Relaxed structures from a DFT study of CH3NH2 adsorbed on Ru(10-11)

They can include metastable forms and reference structures, such as a clean host or a free molecule. Learned potentials proposed many of the starting structures, and made any amorphous part.

A slab (CH5NRu56), relaxed in rev-vdW-DF2 with the first 28 atoms held:
63
Lattice="9.7555 0 0 -4.8777 9.4871 0 0 0 25" pbc="T T F"
Ru 3.493 0 6
Ru 8.371 1.355 6
Ru 3.493 2.711 6
Ru -1.385 4.066 6
Ru 3.493 5.421 6
Ru -1.385 6.777 6
Ru 3.493 8.132 6
Ru 0.866 0 6.343
Ru 5.743 1.355 6.343
Ru 0.866 2.711 6.343
Ru 5.744 4.066 6.343
Ru 0.866 5.421 6.343
Ru 5.744 6.777 6.343
Ru 0.866 8.132 6.343
Ru 7.241 0 8.058
Ru 2.363 1.355 8.058
Ru 7.241 2.711 8.058
Ru 2.363 4.066 8.058
Ru -2.515 5.421 8.058
Ru 2.363 6.777 8.058
Ru -2.515 8.132 8.058
Ru 4.614 0 8.401
Ru -0.264 1.355 8.401
Ru 4.614 2.711 8.401
Ru -0.264 4.066 8.401
Ru 4.614 5.421 8.401
Ru -0.264 6.777 8.401
Ru 4.614 8.132 8.401
Ru 1.223 8.136 10.148
Ru 1.224 0.007 10.152
Ru 6.102 1.365 10.151
Ru 1.225 2.722 10.15
Ru 6.107 4.076 10.153
Ru 1.225 5.43 10.155
Ru 6.106 6.784 10.152
Ru 8.355 0.002 10.485
Ru 3.478 1.361 10.486
Ru 8.356 2.715 10.486
Ru 3.471 4.077 10.497
Ru -1.386 5.428 10.487
Ru 3.47 6.776 10.499
Ru -1.4 8.141 10.486
Ru 5.009 0.011 12.149
Ru 0.128 1.358 12.147
Ru 5.017 2.719 12.146
Ru 0.134 4.071 12.145
Ru 5.028 5.428 12.144
Ru 0.137 6.788 12.145
Ru 5.015 8.134 12.15
Ru 2.345 0.005 12.43
Ru 7.223 1.363 12.429
Ru 2.341 2.696 12.421
Ru 7.229 4.073 12.432
Ru -2.527 6.785 12.431
Ru 2.34 8.163 12.421
Ru 2.391 5.422 12.509
N 2.397 5.449 14.7
H 1.423 5.641 14.958
H 2.94 6.282 14.953
H 2.316 3.385 15.138
H 3.951 4.096 15.154
C 2.905 4.266 15.435
H 2.824 4.404 16.525

A slab (CH5NRu56), relaxed in rev-vdW-DF2 with the first 28 atoms held:
63
Lattice="9.7555 0 0 -4.8777 9.4871 0 0 0 25" pbc="T T F"
Ru 3.493 0 6
Ru 8.371 1.355 6
Ru 3.493 2.711 6
Ru -1.385 4.066 6
Ru 3.493 5.421 6
Ru -1.385 6.777 6
Ru 3.493 8.132 6
Ru 0.866 0 6.343
Ru 5.743 1.355 6.343
Ru 0.866 2.711 6.343
Ru 5.744 4.066 6.343
Ru 0.866 5.421 6.343
Ru 5.744 6.777 6.343
Ru 0.866 8.132 6.343
Ru 7.241 0 8.058
Ru 2.363 1.355 8.058
Ru 7.241 2.711 8.058
Ru 2.363 4.066 8.058
Ru -2.515 5.421 8.058
Ru 2.363 6.777 8.058
Ru -2.515 8.132 8.058
Ru 4.614 0 8.401
Ru -0.264 1.355 8.401
Ru 4.614 2.711 8.401
Ru -0.264 4.066 8.401
Ru 4.614 5.421 8.401
Ru -0.264 6.777 8.401
Ru 4.614 8.132 8.401
Ru 1.223 2.722 10.148
Ru 1.224 0.008 10.152
Ru 6.102 1.365 10.151
Ru 6.107 4.075 10.154
Ru 1.225 5.431 10.155
Ru 6.106 6.784 10.151
Ru 1.225 8.137 10.151
Ru 8.354 0.004 10.486
Ru 3.479 1.363 10.486
Ru 8.355 2.714 10.486
Ru 3.47 4.077 10.499
Ru -1.386 5.427 10.487
Ru 3.472 6.776 10.496
Ru -1.399 8.14 10.486
Ru 5.007 0.011 12.15
Ru 0.13 1.358 12.148
Ru 0.138 4.069 12.144
Ru 5.028 5.428 12.144
Ru 0.133 6.786 12.145
Ru 5.019 8.136 12.145
Ru 5.012 2.721 12.151
Ru 2.346 0.007 12.43
Ru 7.221 1.365 12.429
Ru 2.34 2.693 12.421
Ru 7.23 4.072 12.433
Ru -2.527 6.784 12.431
Ru 2.34 8.16 12.421
Ru 2.391 5.433 12.51
N 2.396 5.409 14.701
H 2.918 4.563 14.955
H 1.416 5.24 14.958
H 2.362 7.474 15.141
H 3.981 6.726 15.155
C 2.931 6.578 15.437
H 2.848 6.441 16.527

A slab (CH5NRu56), relaxed in rev-vdW-DF2 with the first 28 atoms held:
63
Lattice="9.7555 0 0 -4.8777 9.4871 0 0 0 25" pbc="T T F"
Ru 3.493 0 6
Ru 8.371 1.355 6
Ru 3.493 2.711 6
Ru -1.385 4.066 6
Ru 3.493 5.421 6
Ru -1.385 6.777 6
Ru 3.493 8.132 6
Ru 0.866 0 6.343
Ru 5.743 1.355 6.343
Ru 0.866 2.711 6.343
Ru 5.744 4.066 6.343
Ru 0.866 5.421 6.343
Ru 5.744 6.777 6.343
Ru 0.866 8.132 6.343
Ru 7.241 0 8.058
Ru 2.363 1.355 8.058
Ru 7.241 2.711 8.058
Ru 2.363 4.066 8.058
Ru -2.515 5.421 8.058
Ru 2.363 6.777 8.058
Ru -2.515 8.132 8.058
Ru 4.614 0 8.401
Ru -0.264 1.355 8.401
Ru 4.614 2.711 8.401
Ru -0.264 4.066 8.401
Ru 4.614 5.421 8.401
Ru -0.264 6.777 8.401
Ru 4.614 8.132 8.401
Ru 1.224 0.005 10.15
Ru 6.101 4.078 10.149
Ru 6.102 6.785 10.149
Ru 6.103 1.363 10.151
Ru 1.225 2.721 10.15
Ru 1.229 5.43 10.154
Ru 1.229 8.14 10.152
Ru 8.357 0.009 10.485
Ru 3.477 1.358 10.486
Ru 8.356 2.719 10.486
Ru 3.478 4.07 10.485
Ru -1.407 5.433 10.499
Ru 3.492 6.783 10.488
Ru -1.407 8.131 10.499
Ru 5.016 0.003 12.15
Ru 0.131 1.365 12.148
Ru 5.008 2.714 12.147
Ru 5.018 5.424 12.145
Ru 0.152 6.783 12.142
Ru 5.018 8.144 12.145
Ru 0.136 4.076 12.151
Ru 2.342 0.033 12.422
Ru 7.222 1.361 12.43
Ru 2.344 2.72 12.428
Ru 7.22 4.047 12.422
Ru 2.352 5.426 12.432
Ru 2.351 8.141 12.43
Ru -2.492 6.783 12.51
N -2.331 6.788 14.696
H -1.778 5.953 14.921
H -1.737 7.596 14.914
H 5.571 5.947 15.246
H 5.615 7.724 15.238
C 6.182 6.822 15.502
H -3.352 6.821 16.581

A slab (CH5NRu56), relaxed in rev-vdW-DF2 with the first 28 atoms held:
63
Lattice="9.7555 0 0 -4.8777 9.4871 0 0 0 25" pbc="T T F"
Ru 3.493 0 6
Ru 8.371 1.355 6
Ru 3.493 2.711 6
Ru -1.385 4.066 6
Ru 3.493 5.421 6
Ru -1.385 6.777 6
Ru 3.493 8.132 6
Ru 0.866 0 6.343
Ru 5.743 1.355 6.343
Ru 0.866 2.711 6.343
Ru 5.744 4.066 6.343
Ru 0.866 5.421 6.343
Ru 5.744 6.777 6.343
Ru 0.866 8.132 6.343
Ru 7.241 0 8.058
Ru 2.363 1.355 8.058
Ru 7.241 2.711 8.058
Ru 2.363 4.066 8.058
Ru -2.515 5.421 8.058
Ru 2.363 6.777 8.058
Ru -2.515 8.132 8.058
Ru 4.614 0 8.401
Ru -0.264 1.355 8.401
Ru 4.614 2.711 8.401
Ru -0.264 4.066 8.401
Ru 4.614 5.421 8.401
Ru -0.264 6.777 8.401
Ru 4.614 8.132 8.401
Ru 1.223 8.144 10.148
Ru 1.229 0.009 10.154
Ru 6.103 1.365 10.155
Ru 1.228 2.717 10.151
Ru 6.103 4.071 10.151
Ru 1.224 5.429 10.152
Ru 6.102 6.787 10.151
Ru 8.348 0.011 10.499
Ru 3.491 1.361 10.487
Ru 8.349 2.71 10.496
Ru 3.479 4.075 10.486
Ru -1.401 5.426 10.486
Ru 3.479 6.784 10.486
Ru -1.401 8.135 10.486
Ru 5.015 0.003 12.144
Ru 0.15 1.362 12.144
Ru 5.011 2.72 12.145
Ru 0.141 4.07 12.145
Ru 5.007 5.432 12.149
Ru 0.13 6.779 12.148
Ru 5.012 8.142 12.151
Ru 2.352 0.006 12.433
Ru 2.35 2.718 12.431
Ru 7.218 4.094 12.421
Ru 2.346 5.428 12.43
Ru -2.534 6.786 12.429
Ru 2.34 8.114 12.421
Ru 7.268 1.367 12.51
N 7.263 1.347 14.701
H 7.767 0.491 14.959
H 6.28 1.198 14.953
H 7.269 3.413 15.135
H -0.884 2.632 15.16
C 7.817 2.507 15.436
H 7.726 2.375 16.526
